Relaxed point defects in Zr36Cd18N19 (Amm2)

Each is one defect in a periodic cell, named by the atoms that it adds and removes. Nearby atoms may have rearranged, and its site needn't be the most stable one. Unless it was free, the lattice is the bulk crystal's, which may come from another functional.

One N vacancy (Cd36N37Zr72), relaxed in r2SCAN:
145
Lattice="9.1329 0 0 0 14.826 -9.0754 0 29.6519 0" pbc="T T T"
Cd 4.566 16.838 -8.369
Cd 4.566 42.466 -8.369
Cd 0 16.424 -8.293
Cd 0 19.828 -8.32
Cd 4.566 19.871 -8.295
Cd 0 23.063 -8.301
Cd 4.566 23.064 -8.298
Cd 0 26.355 -8.303
Cd 4.566 26.366 -8.301
Cd 0 29.652 -8.304
Cd 4.566 29.652 -8.3
Cd 0 32.949 -8.303
Cd 4.566 32.938 -8.301
Cd 0 36.241 -8.301
Cd 4.566 36.24 -8.298
Cd 4.566 39.433 -8.295
Cd 0 39.476 -8.32
Cd 0 42.88 -8.293
Zr 2.434 14.826 -6.965
Zr 6.699 14.826 -6.965
Zr 2.282 24.714 -6.952
Zr 6.851 24.714 -6.952
Zr 2.278 28.005 -6.955
Zr 6.854 28.005 -6.955
Zr 2.278 31.299 -6.955
Zr 6.854 31.299 -6.955
Zr 2.282 34.589 -6.952
Zr 6.851 34.589 -6.952
Zr 2.195 11.507 -6.947
Zr 6.938 11.507 -6.947
Zr 2.195 18.145 -6.947
Zr 6.938 18.145 -6.947
Zr 2.276 21.422 -6.946
Zr 6.857 21.422 -6.946
Zr 2.276 37.881 -6.946
Zr 6.857 37.881 -6.946
N 4.566 14.826 -6.793
N 2.28 9.877 -5.424
N 6.853 9.877 -5.424
N 2.287 13.193 -5.431
N 6.846 13.193 -5.431
N 2.287 16.459 -5.431
N 6.846 16.459 -5.431
N 2.28 19.775 -5.424
N 6.853 19.775 -5.424
N 2.283 23.066 -5.428
N 6.85 23.066 -5.428
N 2.282 26.358 -5.435
N 6.851 26.358 -5.435
N 2.283 29.652 -5.436
N 6.849 29.652 -5.436
N 2.282 32.946 -5.435
N 6.851 32.946 -5.435
N 2.283 36.238 -5.428
N 6.85 36.238 -5.428
Zr 4.566 13.203 -5.274
Zr 4.566 16.449 -5.274
Zr 0 9.882 -5.216
Zr 4.566 9.884 -5.225
Zr 0 13.177 -5.219
Zr 0 16.475 -5.219
Zr 0 19.769 -5.216
Zr 4.566 19.768 -5.225
Zr 0 23.067 -5.222
Zr 4.566 23.063 -5.225
Zr 0 26.359 -5.223
Zr 4.566 26.36 -5.229
Zr 0 29.652 -5.23
Zr 4.566 29.652 -5.238
Zr 0 32.945 -5.223
Zr 4.566 32.944 -5.229
Zr 0 36.237 -5.222
Zr 4.566 36.24 -5.225
Zr 2.29 11.532 -3.854
Zr 6.843 11.532 -3.854
Zr 2.29 18.12 -3.854
Zr 6.843 18.12 -3.854
Zr 2.283 24.712 -3.854
Zr 6.85 24.712 -3.854
Zr 2.281 28.005 -3.858
Zr 6.851 28.005 -3.858
Zr 2.281 31.299 -3.858
Zr 6.851 31.299 -3.858
Zr 2.283 34.592 -3.854
Zr 6.85 34.592 -3.854
Zr 2.28 8.238 -3.847
Zr 6.853 8.238 -3.847
Zr 2.273 14.826 -3.829
Zr 6.86 14.826 -3.829
Zr 2.28 21.414 -3.847
Zr 6.853 21.414 -3.847
N 4.566 8.241 -3.657
N 4.566 14.826 -3.669
N 4.566 21.411 -3.657
N 4.566 24.706 -3.655
N 4.566 28.011 -3.657
N 4.566 31.293 -3.657
N 4.566 34.598 -3.655
N 0 8.232 -3.639
N 0 11.537 -3.635
N 4.566 11.518 -3.634
N 0 14.826 -3.649
N 0 18.115 -3.635
N 4.566 18.134 -3.634
N 0 21.42 -3.639
N 0 24.714 -3.64
N 0 28.005 -3.648
N 0 31.299 -3.648
N 0 34.589 -3.64
Zr 4.566 26.357 -2.15
Zr 4.566 32.947 -2.15
Zr 0 6.588 -2.124
Zr 4.566 6.59 -2.13
Zr 0 9.888 -2.119
Zr 4.566 9.878 -2.127
Zr 0 13.178 -2.12
Zr 4.566 13.176 -2.135
Zr 0 16.474 -2.12
Zr 4.566 16.476 -2.135
Zr 0 19.764 -2.119
Zr 4.566 19.774 -2.127
Zr 0 23.064 -2.124
Zr 4.566 23.062 -2.13
Zr 0 26.366 -2.114
Zr 0 29.652 -2.133
Zr 4.566 29.652 -2.138
Zr 0 32.938 -2.114
Cd 2.279 1.611 -0.777
Cd 6.854 1.611 -0.777
Cd 2.289 4.934 -0.778
Cd 6.844 4.934 -0.778
Cd 2.283 8.238 -0.774
Cd 6.849 8.238 -0.774
Cd 2.287 11.535 -0.778
Cd 6.846 11.535 -0.778
Cd 2.289 14.826 -0.77
Cd 6.844 14.826 -0.77
Cd 2.287 18.117 -0.778
Cd 6.846 18.117 -0.778
Cd 2.283 21.414 -0.774
Cd 6.849 21.414 -0.774
Cd 2.289 24.718 -0.778
Cd 6.844 24.718 -0.778
Cd 2.279 28.041 -0.777
Cd 6.854 28.041 -0.777
